Relaxed structures from a DFT study of these cases:
- Ru in place of one Si atom in the top plane of the Co/Si-terminated CoSi2(110) surface
- Ru in place of one Si atom 1.9 Å below the Co/Si-terminated CoSi2(110) surface
- Ru in place of one Si atom 3.8 Å below the Co/Si-terminated CoSi2(110) surface

They can include metastable forms, forms that only their symmetry keeps from distorting, and reference structures, such as a clean host or a free molecule. Many lattices were held, and may come from another functional. Learned potentials proposed many of the starting structures, and made any amorphous part.

A slab (24 Co, 1 Ru and 47 Si atoms), relaxed in rev-vdW-DF2 with the first 24 atoms held:
72
Lattice="9.2596 0 0 -3.0865 8.73 0 0 0 23" pbc="T T F"
Si 0.772 1.091 5.5
Co 3.086 1.091 5.5
Si 5.401 1.091 5.5
Co 0 3.274 5.5
Si 2.315 3.274 5.5
Si 6.945 3.274 5.5
Si -0.772 5.456 5.5
Si 3.858 5.456 5.5
Co 6.173 5.456 5.5
Si 0.772 7.639 5.5
Co 3.086 7.639 5.5
Si 5.402 7.639 5.5
Co 0 0 7.39
Si 2.315 0 7.39
Si 6.945 0 7.39
Si -0.772 2.183 7.39
Si 3.858 2.183 7.39
Co 6.173 2.183 7.39
Si 0.772 4.365 7.39
Co 3.087 4.365 7.39
Si 5.401 4.365 7.39
Si -2.315 6.548 7.39
Co 0 6.548 7.39
Si 2.315 6.548 7.39
Si 0.776 1.095 9.288
Co 3.092 1.082 9.287
Si 5.408 1.085 9.288
Co -0.002 3.268 9.261
Si 2.318 3.265 9.282
Si 6.949 3.278 9.288
Si 3.852 5.446 9.298
Si -0.779 5.454 9.281
Co 6.165 5.457 9.287
Si 0.766 7.628 9.298
Co 3.084 7.633 9.273
Si 5.396 7.641 9.288
Si 0.771 4.36 11.126
Co 0.004 0.012 11.181
Si -0.751 2.206 11.185
Si 3.872 2.179 11.176
Co 6.188 2.187 11.181
Co 3.073 4.342 11.195
Si 5.401 4.369 11.188
Co -0.014 6.524 11.195
Si 2.304 6.529 11.15
Si 6.941 6.556 11.177
Si -0.763 8.728 11.188
Si 3.861 8.728 11.165
Co 0.047 3.333 13.032
Co 3.059 7.593 13
Si 0.771 1.123 13.08
Co 3.109 1.112 13.052
Si 5.444 1.07 13.093
Si 6.982 3.279 13.08
Si 3.879 5.449 13.083
Co 6.192 5.48 13.053
Si 0.764 7.652 13.082
Si 5.374 7.667 13.093
Si 2.335 3.301 13.151
Si -0.746 5.48 13.15
Si 2.226 0.038 14.914
Si 3.988 2.191 14.913
Si 5.473 4.289 14.914
Si -2.343 6.668 14.913
Co 9.142 0.135 14.951
Co 6.346 2.112 14.951
Co 3.186 4.345 14.957
Co -0.044 6.63 14.956
Si 2.325 6.554 15.011
Si 3.746 8.563 14.987
Si -0.591 2.43 15.069
Ru 0.811 4.413 15.051

A slab (24 Co, 1 Ru and 47 Si atoms), relaxed in rev-vdW-DF2 with the first 24 atoms held:
72
Lattice="9.2596 0 0 -3.0865 8.73 0 0 0 23" pbc="T T F"
Si 0.772 1.091 5.5
Co 3.086 1.091 5.5
Si 5.401 1.091 5.5
Co 0 3.274 5.5
Si 2.315 3.274 5.5
Si 6.945 3.274 5.5
Si -0.772 5.456 5.5
Si 3.858 5.456 5.5
Co 6.173 5.456 5.5
Si 0.772 7.639 5.5
Co 3.086 7.639 5.5
Si 5.402 7.639 5.5
Co 0 0 7.39
Si 2.315 0 7.39
Si 6.945 0 7.39
Si -0.772 2.183 7.39
Si 3.858 2.183 7.39
Co 6.173 2.183 7.39
Si 0.772 4.365 7.39
Co 3.087 4.365 7.39
Si 5.401 4.365 7.39
Si -2.315 6.548 7.39
Co 0 6.548 7.39
Si 2.315 6.548 7.39
Si 0.765 1.094 9.285
Co 3.082 1.093 9.288
Si 5.402 1.091 9.291
Co -0.006 3.279 9.291
Si 2.309 3.273 9.275
Si 6.94 3.267 9.291
Si -0.766 5.465 9.288
Si 3.869 5.468 9.262
Co 6.179 5.457 9.271
Si 0.775 7.643 9.28
Co 3.091 7.644 9.302
Si 5.397 7.639 9.276
Co 3.099 4.385 11.136
Si -2.297 6.568 11.136
Si 2.32 0.016 11.197
Si -0.779 2.203 11.194
Si 3.856 2.178 11.18
Co 6.17 2.165 11.2
Si 0.764 4.376 11.175
Si 5.405 4.356 11.153
Co 0.008 6.569 11.182
Si 2.307 6.552 11.187
Si 3.821 8.708 11.235
Co 6.138 8.728 11.171
Si 0.716 1.05 13.028
Si 2.374 3.368 13.02
Co 6.222 5.461 12.972
Co 3.045 1.142 13.074
Si 5.366 1.112 13.113
Co 0.045 3.283 13.08
Si 6.968 3.286 13.083
Si -0.754 5.463 13.073
Si 3.903 5.493 13.067
Co 3.031 7.61 13.128
Si 5.392 7.619 13.096
Si 0.746 7.667 13.116
Si 6.968 0.068 14.84
Co 9.243 0.003 14.935
Co 3.118 4.435 14.88
Si 5.447 4.457 14.927
Co -0.049 6.539 14.937
Si 6.924 6.535 14.923
Ru 1.554 2.203 15.028
Co 6.178 2.242 14.952
Si 8.409 2.188 15.024
Si 3.947 2.325 15.003
Si 0.812 4.496 15.016
Si -0.788 8.653 14.992

A slab (24 Co, 1 Ru and 47 Si atoms), relaxed in rev-vdW-DF2 with the first 24 atoms held:
72
Lattice="9.2596 0 0 -3.0865 8.73 0 0 0 23" pbc="T T F"
Si 0.772 1.091 5.5
Co 3.086 1.091 5.5
Si 5.401 1.091 5.5
Co 0 3.274 5.5
Si 2.315 3.274 5.5
Si 6.945 3.274 5.5
Si -0.772 5.456 5.5
Si 3.858 5.456 5.5
Co 6.173 5.456 5.5
Si 0.772 7.639 5.5
Co 3.086 7.639 5.5
Si 5.402 7.639 5.5
Co 0 0 7.39
Si 2.315 0 7.39
Si 6.945 0 7.39
Si -0.772 2.183 7.39
Si 3.858 2.183 7.39
Co 6.173 2.183 7.39
Si 0.772 4.365 7.39
Co 3.087 4.365 7.39
Si 5.401 4.365 7.39
Si -2.315 6.548 7.39
Co 0 6.548 7.39
Si 2.315 6.548 7.39
Si 0.766 1.083 9.28
Co 3.081 1.097 9.293
Si 5.404 1.1 9.289
Co 0.007 3.271 9.293
Si 2.319 3.28 9.291
Si 6.949 3.277 9.281
Si -0.764 5.462 9.289
Si 3.861 5.46 9.294
Co 6.176 5.453 9.275
Si 0.774 7.644 9.281
Co 3.083 7.64 9.275
Si 5.411 7.652 9.311
Co 0.005 0.007 11.212
Si 2.317 0.013 11.184
Si 6.94 0.001 11.157
Si -0.759 2.189 11.185
Si 3.894 2.192 11.173
Co 6.2 2.194 11.179
Si 0.769 4.401 11.173
Co 3.085 4.362 11.187
Si 5.4 4.371 11.175
Si -2.313 6.543 11.157
Si 2.321 6.548 11.175
Co 0.002 6.576 11.179
Co 3.111 1.106 13.039
Co 0.007 3.302 13.04
Co 6.172 5.48 13.027
Co 3.11 7.645 13.026
Si 5.438 1.109 13.113
Si 2.329 3.292 13.117
Si 6.925 3.297 13.103
Si -0.766 5.497 13.113
Si 3.854 5.451 13.114
Si 0.801 7.628 13.103
Si 5.412 7.653 13.149
Ru 0.768 1.086 13.171
Si 2.347 0.036 14.959
Si -0.748 2.225 14.959
Si 3.883 2.185 14.96
Co 6.21 2.194 14.974
Si 0.767 4.39 14.96
Co 3.091 4.371 14.97
Si 5.431 4.401 14.966
Si 6.92 6.494 14.996
Co -0.001 6.585 14.974
Si 2.341 6.587 14.966
Si 3.815 8.688 14.997
Co 6.148 8.695 15.048

A slab (24 Co, 1 Ru and 47 Si atoms), relaxed in rev-vdW-DF2 with the first 24 atoms held:
72
Lattice="9.2596 0 0 -3.0865 8.73 0 0 0 23" pbc="T T F"
Si 0.772 1.091 5.5
Co 3.086 1.091 5.5
Si 5.401 1.091 5.5
Co 0 3.274 5.5
Si 2.315 3.274 5.5
Si 6.945 3.274 5.5
Si -0.772 5.456 5.5
Si 3.858 5.456 5.5
Co 6.173 5.456 5.5
Si 0.772 7.639 5.5
Co 3.086 7.639 5.5
Si 5.402 7.639 5.5
Co 0 0 7.39
Si 2.315 0 7.39
Si 6.945 0 7.39
Si -0.772 2.183 7.39
Si 3.858 2.183 7.39
Co 6.173 2.183 7.39
Si 0.772 4.365 7.39
Co 3.087 4.365 7.39
Si 5.401 4.365 7.39
Si -2.315 6.548 7.39
Co 0 6.548 7.39
Si 2.315 6.548 7.39
Si 3.797 5.399 9.207
Si 5.479 7.673 9.237
Si 0.776 1.079 9.318
Co 3.094 1.107 9.279
Si 5.401 1.095 9.283
Co 0.006 3.252 9.287
Si 2.311 3.28 9.319
Si 6.949 3.278 9.273
Si -0.787 5.439 9.271
Co 6.175 5.462 9.303
Si 0.73 7.63 9.306
Co 3.053 7.635 9.3
Si 2.307 0.034 11.186
Si 6.907 0.107 11.181
Si -0.722 2.131 11.193
Si 3.856 2.203 11.183
Co 6.201 2.192 11.197
Si 5.463 4.291 11.172
Si 0.745 4.367 11.174
Co 3.065 4.389 11.222
Co -0.196 6.542 11.22
Ru 4.548 6.547 11.164
Si 2.091 6.556 11.207
Co 6.192 8.67 11.223
Co 6.225 5.535 12.945
Co 3.113 1.1 13.042
Co 0.02 3.267 13.043
Co 3.083 7.639 13.029
Si 0.795 1.081 13.135
Si 5.421 1.11 13.142
Si 2.337 3.282 13.141
Si 6.962 3.303 13.115
Si 0.75 7.635 13.148
Si 3.816 5.414 13.227
Si -0.747 5.466 13.192
Si 5.472 7.714 13.223
Si 5.499 4.465 14.916
Si 2.381 0.065 15.007
Si -0.741 2.226 14.975
Si 3.857 2.152 14.985
Co 6.191 2.23 14.973
Si 0.78 4.35 14.965
Co 3.123 4.363 15.04
Si 6.944 6.512 14.979
Co 0.029 6.567 15.035
Si 2.353 6.624 15.012
Si 3.84 8.717 14.977
Co 0.042 0.037 15.051

A slab (24 Co, 1 Ru and 47 Si atoms), relaxed in rev-vdW-DF2 with the first 24 atoms held:
72
Lattice="9.2596 0 0 -3.0865 8.73 0 0 0 23" pbc="T T F"
Si 0.772 1.091 5.5
Co 3.086 1.091 5.5
Si 5.401 1.091 5.5
Co 0 3.274 5.5
Si 2.315 3.274 5.5
Si 6.945 3.274 5.5
Si -0.772 5.456 5.5
Si 3.858 5.456 5.5
Co 6.173 5.456 5.5
Si 0.772 7.639 5.5
Co 3.086 7.639 5.5
Si 5.402 7.639 5.5
Co 0 0 7.39
Si 2.315 0 7.39
Si 6.945 0 7.39
Si -0.772 2.183 7.39
Si 3.858 2.183 7.39
Co 6.173 2.183 7.39
Si 0.772 4.365 7.39
Co 3.087 4.365 7.39
Si 5.401 4.365 7.39
Si -2.315 6.548 7.39
Co 0 6.548 7.39
Si 2.315 6.548 7.39
Si 0.763 1.121 9.286
Co 3.084 1.088 9.287
Si 5.41 1.101 9.299
Co -0.007 3.298 9.287
Si 2.322 3.285 9.299
Si 6.934 3.261 9.28
Si 3.849 5.442 9.28
Si -0.764 5.478 9.297
Co 6.172 5.454 9.276
Si 0.803 7.64 9.286
Co 3.112 7.64 9.287
Si 5.42 7.653 9.297
Co -0.005 0.033 11.2
Si 2.317 0.003 11.185
Si 6.936 0.031 11.174
Si -0.768 2.192 11.181
Si 3.858 2.183 11.179
Co 6.172 2.202 11.204
Si 0.804 4.367 11.174
Co 3.106 4.37 11.204
Si 5.404 4.368 11.177
Ru -2.31 6.554 11.186
Co 0.032 6.554 11.2
Si 2.323 6.554 11.181
Co 3.088 1.093 13.044
Co -0.007 3.308 13.044
Co 6.177 5.461 13.048
Co 3.121 7.644 13.043
Si 0.766 1.124 13.122
Si 5.415 1.11 13.128
Si 2.328 3.293 13.128
Si 6.93 3.261 13.143
Si 3.851 5.439 13.143
Si -0.753 5.484 13.126
Si 0.805 7.645 13.122
Si 5.422 7.666 13.126
Si 2.323 0.012 14.938
Si 3.851 2.172 14.947
Co 0.002 0.011 14.983
Si -0.753 2.213 14.955
Co 6.176 2.189 15.014
Si 0.769 4.351 14.961
Co 3.092 4.371 15.014
Si 5.434 4.411 14.98
Si 6.93 6.526 14.995
Co 0.011 6.553 14.983
Si 2.339 6.577 14.956
Si 3.845 8.722 14.962
